Relaxed structures: Ir(111) on MgF2(100) (rutile structure)

The metal film is strained to fit the substrate, and the learned potential PET-MAD placed it. DFT then relaxed the substrate's upper half and the film's two nearest planes, with the rest of the film rigid.

The substrate's slab alone (48 F and 24 Mg atoms), relaxed in r2SCAN+rVV10:
72
Lattice="-4.6043 0 0 0 -18.2291 0 0 0 29.4337" pbc="T T F"
F -2.977 -15.194 5.5
F -2.977 -12.156 5.5
F -2.977 -9.118 5.5
F -2.977 -6.079 5.5
F -2.977 -3.041 5.5
F -2.977 -0.003 5.5
Mg -2.367 -16.713 6.459
Mg -2.367 -13.675 6.459
Mg -2.367 -10.637 6.459
Mg -2.367 -7.598 6.459
Mg -2.367 -4.56 6.459
Mg -2.367 -1.522 6.459
F -1.298 -15.193 7.314
F -1.298 -12.155 7.314
F -1.298 -9.117 7.314
F -1.298 -6.078 7.314
F -1.298 -3.04 7.314
F -1.298 -0.002 7.314
F -3.661 -16.711 7.907
F -3.661 -13.673 7.907
F -3.661 -10.635 7.907
F -3.661 -7.597 7.907
F -3.661 -4.559 7.907
F -3.661 -1.52 7.907
Mg -4.603 -15.192 8.783
Mg -4.603 -12.154 8.783
Mg -4.603 -9.115 8.783
Mg -4.603 -6.077 8.783
Mg -4.603 -3.039 8.783
Mg -4.603 -0.001 8.783
F -0.908 -16.71 9.692
F -0.908 -13.672 9.692
F -0.908 -10.634 9.692
F -0.908 -7.596 9.692
F -0.908 -4.557 9.692
F -0.908 -1.519 9.692
F -3.211 -15.191 10.178
F -3.211 -12.153 10.178
F -3.211 -9.115 10.178
F -3.211 -6.076 10.178
F -3.211 -3.038 10.178
F -3.211 0 10.178
Mg -2.301 -16.711 11.086
Mg -2.301 -13.673 11.086
Mg -2.301 -10.635 11.086
Mg -2.301 -7.597 11.086
Mg -2.301 -4.558 11.086
Mg -2.301 -1.52 11.086
F -1.36 -15.192 11.963
F -1.36 -12.154 11.963
F -1.36 -9.116 11.963
F -1.36 -6.078 11.963
F -1.36 -3.04 11.963
F -1.36 -0.002 11.963
F -3.601 -16.713 12.554
F -3.601 -13.674 12.554
F -3.601 -10.636 12.554
F -3.601 -7.598 12.554
F -3.601 -4.56 12.554
F -3.601 -1.522 12.554
Mg -0.064 -15.195 13.409
Mg -0.064 -12.157 13.409
Mg -0.064 -9.118 13.409
Mg -0.064 -6.08 13.409
Mg -0.064 -3.042 13.409
Mg -0.064 -0.004 13.409
F -0.671 -16.714 14.371
F -0.671 -13.676 14.371
F -0.671 -10.638 14.371
F -0.671 -7.6 14.371
F -0.671 -4.561 14.371
F -0.671 -1.523 14.371

The strained film alone (56 Ir atoms), relaxed in r2SCAN+rVV10:
56
Lattice="-4.6043 0 0 0 -18.2291 0 0 0 29.4337" pbc="T T F"
Ir -2.61 -17.524 16.628
Ir -0.308 -16.222 16.628
Ir -2.61 -14.92 16.628
Ir -0.308 -13.618 16.628
Ir -2.61 -12.316 16.628
Ir -0.308 -11.014 16.628
Ir -2.61 -9.711 16.628
Ir -0.308 -8.409 16.628
Ir -2.61 -7.107 16.628
Ir -0.308 -5.805 16.628
Ir -2.61 -4.503 16.628
Ir -0.308 -3.201 16.628
Ir -2.61 -1.899 16.628
Ir -0.308 -0.597 16.628
Ir -4.139 -17.525 18.84
Ir -1.837 -16.223 18.84
Ir -4.139 -14.921 18.84
Ir -1.837 -13.619 18.84
Ir -4.139 -12.317 18.84
Ir -1.837 -11.015 18.84
Ir -4.139 -9.713 18.84
Ir -1.837 -8.411 18.84
Ir -4.139 -7.109 18.84
Ir -1.837 -5.806 18.84
Ir -4.139 -4.504 18.84
Ir -1.837 -3.202 18.84
Ir -4.139 -1.9 18.84
Ir -1.837 -0.598 18.84
Ir -1.057 -17.525 21.066
Ir -3.36 -16.223 21.066
Ir -1.057 -14.921 21.066
Ir -3.36 -13.619 21.066
Ir -1.057 -12.317 21.066
Ir -3.36 -11.015 21.066
Ir -1.057 -9.713 21.066
Ir -3.36 -8.41 21.066
Ir -1.057 -7.108 21.066
Ir -3.36 -5.806 21.066
Ir -1.057 -4.504 21.066
Ir -3.36 -3.202 21.066
Ir -1.057 -1.9 21.066
Ir -3.36 -0.598 21.066
Ir -2.592 -17.525 23.28
Ir -0.29 -16.223 23.28
Ir -2.592 -14.921 23.28
Ir -0.29 -13.619 23.28
Ir -2.592 -12.317 23.28
Ir -0.29 -11.015 23.28
Ir -2.592 -9.712 23.28
Ir -0.29 -8.41 23.28
Ir -2.592 -7.108 23.28
Ir -0.29 -5.806 23.28
Ir -2.592 -4.504 23.28
Ir -0.29 -3.202 23.28
Ir -2.592 -1.9 23.28
Ir -0.29 -0.598 23.28
